Relaxed point defects in AgScTe2 (P-421m)

Each is one defect in a periodic cell, named by the atoms that it adds and removes. Nearby atoms may have rearranged, and its site needn't be the most stable one. Unless it was free, the lattice is the bulk crystal's, which may come from another functional.

One Ag vacancy (Ag15Sc16Te32), relaxed in r2SCAN+rVV10:
63
Lattice="6.8846 6.8846 -8.9078 6.8846 -6.8846 -8.9078 -6.8846 -6.8846 -8.9078" pbc="T T T"
Te 5.508 -4.815 -23.581
Ag 10.318 -3.443 -22.266
Sc 6.883 -3.445 -21.4
Te 4.828 -8.261 -20.965
Te 1.386 -8.944 -19.127
Te 5.499 -4.809 -19.114
Te 8.27 -2.073 -19.114
Te 1.299 -1.979 -19.054
Sc 3.439 -6.88 -18.696
Ag 3.382 -3.403 -17.883
Ag 0 -6.885 -17.809
Ag 10.367 -3.382 -17.748
Sc 0.009 -10.338 -16.953
Sc -0.009 -3.431 -16.953
Sc 6.89 -3.439 -16.936
Te 11.79 -1.299 -16.577
Te 4.809 -8.271 -16.517
Te 2.073 -5.5 -16.517
Te 4.825 -1.386 -16.505
Te 1.378 -8.95 -14.672
Te -1.378 -4.819 -14.672
Te 5.508 -4.828 -14.666
Te 1.377 -2.07 -14.673
Te 8.242 -2.091 -14.64
Te 5.527 2.091 -14.64
Sc 10.35 -0.055 -14.301
Sc 3.419 0.055 -14.301
Sc 3.445 -6.886 -14.231
Ag 0 -6.885 -13.362
Ag 3.443 -3.451 -13.365
Ag -3.434 -3.441 -13.358
Ag 0 0 -13.378
Ag 6.885 0 -13.362
Sc 0.001 -3.44 -12.492
Sc 6.829 -3.466 -12.422
Sc 6.94 3.466 -12.422
Te -2.066 -8.263 -12.051
Te 4.815 -8.262 -12.05
Te 2.066 -5.506 -12.051
Te 4.793 -1.358 -12.083
Te 2.057 1.377 -12.057
Te 8.976 1.358 -12.083
Te -1.385 -4.811 -10.206
Te 1.386 -2.075 -10.207
Te 5.498 2.059 -10.219
Te 5.585 -4.906 -10.146
Sc -3.454 -6.894 -9.771
Sc 3.454 -6.876 -9.771
Sc 3.446 -0.005 -9.788
Ag 3.502 -3.482 -8.975
Ag 0 -6.885 -8.914
Ag 0 0 -8.908
Ag -3.482 -3.502 -8.84
Sc -0.005 -3.446 -8.028
Te -4.906 -5.585 -7.669
Te 2.059 -5.498 -7.597
Te 4.811 -1.385 -7.609
Te 2.075 1.386 -7.609
Te 1.377 -2.057 -5.758
Sc 3.44 0.001 -5.323
Ag 3.441 -3.434 -4.457
Ag 0 0 -4.438
Te 2.07 1.377 -3.142
